Relaxed structures from a DFT study of TiCp adsorbed on Si-terminated C54-TiSi2(111)

They can include metastable forms and reference structures, such as a clean host or a free molecule. Learned potentials proposed many of the starting structures, and made any amorphous part.

A slab (C5H5Si48Ti25), relaxed in rev-vdW-DF2 with the first 30 atoms held:
83
Lattice="11.8869 0 0 -3.2621 11.4608 0 0 0 22.5" pbc="T T F"
Si 0.07 2.651 6
Si 6.014 2.651 6
Si 2.945 6.471 6
Si 8.889 6.471 6
Si -0.123 10.292 6
Si 5.82 10.292 6
Si 3.042 1.896 6.934
Si 8.986 1.896 6.934
Si -0.026 5.716 6.934
Si 5.917 5.716 6.934
Si 2.849 9.536 6.934
Si 8.792 9.536 6.934
Ti 5.072 0.384 7.256
Ti 11.016 0.384 7.256
Ti 2.004 4.204 7.256
Ti 7.947 4.204 7.256
Ti -1.065 8.024 7.256
Ti 4.879 8.024 7.256
Ti -0.968 3.448 8.19
Ti 4.975 3.448 8.19
Ti 1.907 7.269 8.19
Ti 7.85 7.269 8.19
Ti -1.162 11.089 8.19
Ti 4.782 11.089 8.19
Si 1.062 1.936 8.512
Si 7.005 1.936 8.512
Si 3.937 5.757 8.512
Si 9.88 5.757 8.512
Si 0.868 9.577 8.512
Si 6.812 9.577 8.512
Si 0.956 5.03 9.445
Si 3.995 1.21 9.463
Si 9.927 1.194 9.455
Si 6.868 5.025 9.46
Si 3.795 8.849 9.46
Si -2.129 8.86 9.463
Si 2.936 3.45 9.742
Si 8.848 3.434 9.737
Si -0.152 7.26 9.748
Si 5.793 7.274 9.728
Si 2.728 11.095 9.74
Si 8.671 11.096 9.738
Si -0.058 2.671 10.523
Si 5.893 2.695 10.547
Si 2.817 6.502 10.518
Si 8.758 6.52 10.53
Si -0.237 10.352 10.543
Si 5.692 10.335 10.55
Ti -1.093 4.965 10.959
Ti 7.951 1.198 11.147
Ti 4.865 5.006 11.133
Ti 1.992 1.201 11.164
Ti 1.787 8.802 11.152
Ti 7.752 8.828 11.161
Ti 4.926 0.462 11.902
Ti 10.866 0.454 11.903
Ti 1.86 4.289 11.885
Ti 7.823 4.287 11.91
Ti -1.206 8.091 11.909
Ti 4.731 8.1 11.884
Si 3.803 2.761 12.287
Si 6.662 6.568 12.282
Si -2.331 10.396 12.269
Si 3.608 10.4 12.264
Si 9.764 2.795 12.366
Si 0.65 6.522 12.418
Si 6.148 2.636 12.908
Si 0.198 2.653 12.902
Si 3.049 6.468 12.859
Si 8.977 6.465 12.91
Si 0.003 10.255 12.906
Si 5.94 10.281 12.917
Ti -0.993 4.943 13.746
C 0.283 5.043 15.731
H 1.366 5.118 15.68
H -0.368 7.184 15.723
H -0.062 2.829 15.819
H 9.206 3.478 15.837
C -0.47 3.836 15.775
C 10.039 4.177 15.808
C 9.939 5.596 15.801
C -0.629 6.129 15.752
H 9.019 6.17 15.871

A slab (C5H5Si48Ti25), relaxed in rev-vdW-DF2 with the first 30 atoms held:
83
Lattice="11.8869 0 0 -3.2621 11.4608 0 0 0 22.5" pbc="T T F"
Si 0.07 2.651 6
Si 6.014 2.651 6
Si 2.945 6.471 6
Si 8.889 6.471 6
Si -0.123 10.292 6
Si 5.82 10.292 6
Si 3.042 1.896 6.934
Si 8.986 1.896 6.934
Si -0.026 5.716 6.934
Si 5.917 5.716 6.934
Si 2.849 9.536 6.934
Si 8.792 9.536 6.934
Ti 5.072 0.384 7.256
Ti 11.016 0.384 7.256
Ti 2.004 4.204 7.256
Ti 7.947 4.204 7.256
Ti -1.065 8.024 7.256
Ti 4.879 8.024 7.256
Ti -0.968 3.448 8.19
Ti 4.975 3.448 8.19
Ti 1.907 7.269 8.19
Ti 7.85 7.269 8.19
Ti -1.162 11.089 8.19
Ti 4.782 11.089 8.19
Si 1.062 1.936 8.512
Si 7.005 1.936 8.512
Si 3.937 5.757 8.512
Si 9.88 5.757 8.512
Si 0.868 9.577 8.512
Si 6.812 9.577 8.512
Si 9.967 1.21 9.445
Si 3.993 1.205 9.46
Si 0.92 5.029 9.46
Si 6.883 5.039 9.463
Si 3.79 8.834 9.455
Si -2.142 8.851 9.463
Si 8.86 3.44 9.748
Si 2.917 3.453 9.728
Si -0.147 7.275 9.74
Si 5.796 7.276 9.738
Si 2.712 11.075 9.737
Si 8.686 11.09 9.741
Si -0.059 2.682 10.518
Si 5.884 2.7 10.529
Si 8.775 6.532 10.544
Si -0.244 10.335 10.547
Si 5.692 10.311 10.524
Si 2.817 6.515 10.55
Ti 7.919 1.145 10.96
Ti 1.99 1.185 11.132
Ti 1.814 8.839 11.148
Ti -1.088 4.982 11.152
Ti 4.876 5.008 11.16
Ti 7.741 8.841 11.164
Ti 4.947 0.467 11.909
Ti 10.872 0.469 11.885
Ti 1.856 4.28 11.884
Ti 7.806 4.27 11.911
Ti -1.211 8.103 11.902
Ti 4.729 8.095 11.904
Si 3.785 2.748 12.282
Si 0.733 6.58 12.263
Si 6.681 6.576 12.268
Si -2.335 10.401 12.286
Si 9.662 2.701 12.422
Si 3.628 10.435 12.366
Si 0.175 2.645 12.859
Si 6.099 2.646 12.909
Si 9.015 6.435 12.907
Si 3.066 6.46 12.917
Si 0.01 10.277 12.908
Si 5.948 10.294 12.902
Ti 8.013 1.121 13.747
C 9.235 1.428 15.744
H 10.288 1.697 15.709
H 8.214 3.419 15.749
C 8.709 0.107 15.771
C 7.29 0.198 15.792
C 6.94 1.576 15.799
C 8.143 2.335 15.769
H 6.03 10.651 15.816
H 3.333 10.822 15.81
H 5.931 1.975 15.852

A slab (C5H5Si48Ti25), relaxed in rev-vdW-DF2 with the first 30 atoms held:
83
Lattice="11.8869 0 0 -3.2621 11.4608 0 0 0 22.5" pbc="T T F"
Si 0.07 2.651 6
Si 6.014 2.651 6
Si 2.945 6.471 6
Si 8.889 6.471 6
Si -0.123 10.292 6
Si 5.82 10.292 6
Si 3.042 1.896 6.934
Si 8.986 1.896 6.934
Si -0.026 5.716 6.934
Si 5.917 5.716 6.934
Si 2.849 9.536 6.934
Si 8.792 9.536 6.934
Ti 5.072 0.384 7.256
Ti 11.016 0.384 7.256
Ti 2.004 4.204 7.256
Ti 7.947 4.204 7.256
Ti -1.065 8.024 7.256
Ti 4.879 8.024 7.256
Ti -0.968 3.448 8.19
Ti 4.975 3.448 8.19
Ti 1.907 7.269 8.19
Ti 7.85 7.269 8.19
Ti -1.162 11.089 8.19
Ti 4.782 11.089 8.19
Si 1.062 1.936 8.512
Si 7.005 1.936 8.512
Si 3.937 5.757 8.512
Si 9.88 5.757 8.512
Si 0.868 9.577 8.512
Si 6.812 9.577 8.512
Si 3.83 8.851 9.445
Si 4.008 1.219 9.463
Si 9.932 1.208 9.46
Si 0.915 5.014 9.455
Si 6.87 5.03 9.463
Si -2.144 8.845 9.46
Si 2.921 3.455 9.738
Si 8.865 3.455 9.74
Si -0.163 7.255 9.738
Si 5.811 7.269 9.741
Si 2.723 11.08 9.748
Si 8.667 11.094 9.728
Si 5.9 2.711 10.544
Si 2.817 6.491 10.523
Si 8.768 6.515 10.547
Si -0.253 10.34 10.529
Si 5.691 10.322 10.518
Si -0.059 2.695 10.55
Ti 1.782 8.786 10.96
Ti -1.061 5.019 11.148
Ti 7.739 8.825 11.131
Ti 2.001 1.187 11.16
Ti 7.924 1.161 11.152
Ti 4.867 5.021 11.163
Ti 4.932 0.449 11.911
Ti 10.867 0.46 11.884
Ti 1.854 4.274 11.903
Ti 7.801 4.283 11.902
Ti -1.19 8.108 11.91
Ti 4.735 8.11 11.884
Si 3.807 2.755 12.268
Si 9.745 2.76 12.264
Si 6.677 6.581 12.286
Si -2.354 10.388 12.281
Si 0.753 6.615 12.365
Si 3.525 10.341 12.425
Si 0.191 2.64 12.917
Si 6.14 2.614 12.907
Si 3.075 6.473 12.901
Si 9.022 6.457 12.908
Si -0.04 10.288 12.908
Si 5.926 10.284 12.859
Ti 1.875 8.762 13.747
C 2.982 9.339 15.748
H 3.939 9.856 15.726
H 0.921 6.693 15.793
H 3.583 7.184 15.788
C 1.393 7.673 15.782
C 2.794 7.93 15.761
C 0.719 8.924 15.803
H -0.358 9.065 15.834
C 1.702 9.953 15.784
H 1.509 11.022 15.784
